Relaxed crystal structures

KPuO2(CO3) (P63/mmc), relaxed in r2SCAN:
{"group": "P6_3/mmc", "cell": {"a": 5.093, "c": 9.94}, "sites": [["K", "2a", 0, 0, 0], ["Pu", "2c", "1/3", "2/3", 0.25], ["C", "2d", "1/3", "2/3", 0.75], ["O", "4f", "1/3", "2/3", 0.0692], ["O", "6h", 0.8122, 0.6244, 0.25]]}

K6O(CO3)2 (R-3), relaxed in r2SCAN:
{"group": "R-3", "cell": {"a": 7.402, "c": 16.421}, "sites": [["K", "18f", 0.091, 0.3146, 0.081], ["C", "6c", 0, 0, 0.2456], ["O", "18f", 0.1686, -0.0125, 0.2458], ["O", "3a", 0, 0, 0]]}

K2CO3 (Fmm2), relaxed in r2SCAN:
{"group": "Fmm2", "cell": {"a": 8.487, "b": 7.004, "c": 7.588}, "sites": [["K", "8b", 0.25, 0.25, 0.25], ["C", "4a", 0, 0, 0.063], ["O", "4a", 0, 0, 0.2334], ["O", "8d", 0.1327, 0, 0.9793]]}

K4(CO3)(O2) (Cm), relaxed in r2SCAN:
{"group": "Cm", "cell": {"a": 7.222, "b": 6.882, "c": 7.61, "beta": 98.35}, "sites": [["K", "4b", 0.3, 0.2357, 0.287], ["K", "4b", 0.1881, 0.2522, 0.7119], ["C", "2a", 0.0587, 0, 0.0002], ["O", "2a", 0.2365, 0, -0.0045], ["O", "2a", 0.998, 0, 0.152], ["O", "2a", 0.9436, 0, 0.8532], ["O", "2a", 0.5748, 0, 0.4418], ["O", "2a", 0.4233, 0, 0.5601]]}

K2CO3 (Pmmn), relaxed in r2SCAN:
{"group": "Pmmn", "origin": 2, "cell": {"a": 5.63, "b": 5.113, "c": 7.281}, "sites": [["K", "2b", 0.25, 0.75, 0.9806], ["K", "2a", 0.25, 0.25, 0.636], ["C", "2a", 0.25, 0.25, 0.2134], ["O", "2a", 0.25, 0.25, 0.0339], ["O", "4f", 0.4494, 0.25, 0.3004]]}

K2CO3 (Pmmn), relaxed in r2SCAN:
{"group": "Pmmn", "origin": 2, "cell": {"a": 5.53, "b": 4.073, "c": 9.173}, "sites": [["K", "2b", 0.25, 0.75, 0.9214], ["K", "2a", 0.25, 0.25, 0.5896], ["C", "2a", 0.25, 0.25, 0.2472], ["O", "2a", 0.25, 0.25, 0.1057], ["O", "4f", 0.4527, 0.25, 0.3169]]}

K2CO3 (P-62m), relaxed in r2SCAN:
{"group": "P-62m", "cell": {"a": 9.396, "c": 4.047}, "sites": [["K", "3f", 0.3268, 0, 0], ["K", "3g", 0.6589, 0, 0.5], ["C", "1b", 0, 0, 0.5], ["C", "2c", "1/3", "2/3", 0], ["O", "3g", 0.1377, 0, 0.5], ["O", "6j", 0.665, 0.195, 0]]}

K4O(CO3) (C2/m), relaxed in r2SCAN:
{"group": "C2/m", "cell": {"a": 19.516, "b": 3.699, "c": 9.284, "beta": 94.64}, "sites": [["K", "2a", 0, 0, 0], ["K", "2c", 0, 0, 0.5], ["K", "4i", 0.1443, 0.5, 0.1592], ["K", "4i", 0.1833, 0.5, 0.4757], ["K", "4i", 0.3131, 0.5, 0.2151], ["C", "4i", 0.053, 0.5, 0.7658], ["O", "4i", 0.0883, 0.5, 0.8905], ["O", "4i", 0.0849, 0.5, 0.6491], ["O", "4i", 0.9868, 0.5, 0.7589], ["O", "4i", 0.2203, 0, 0.2929]]}
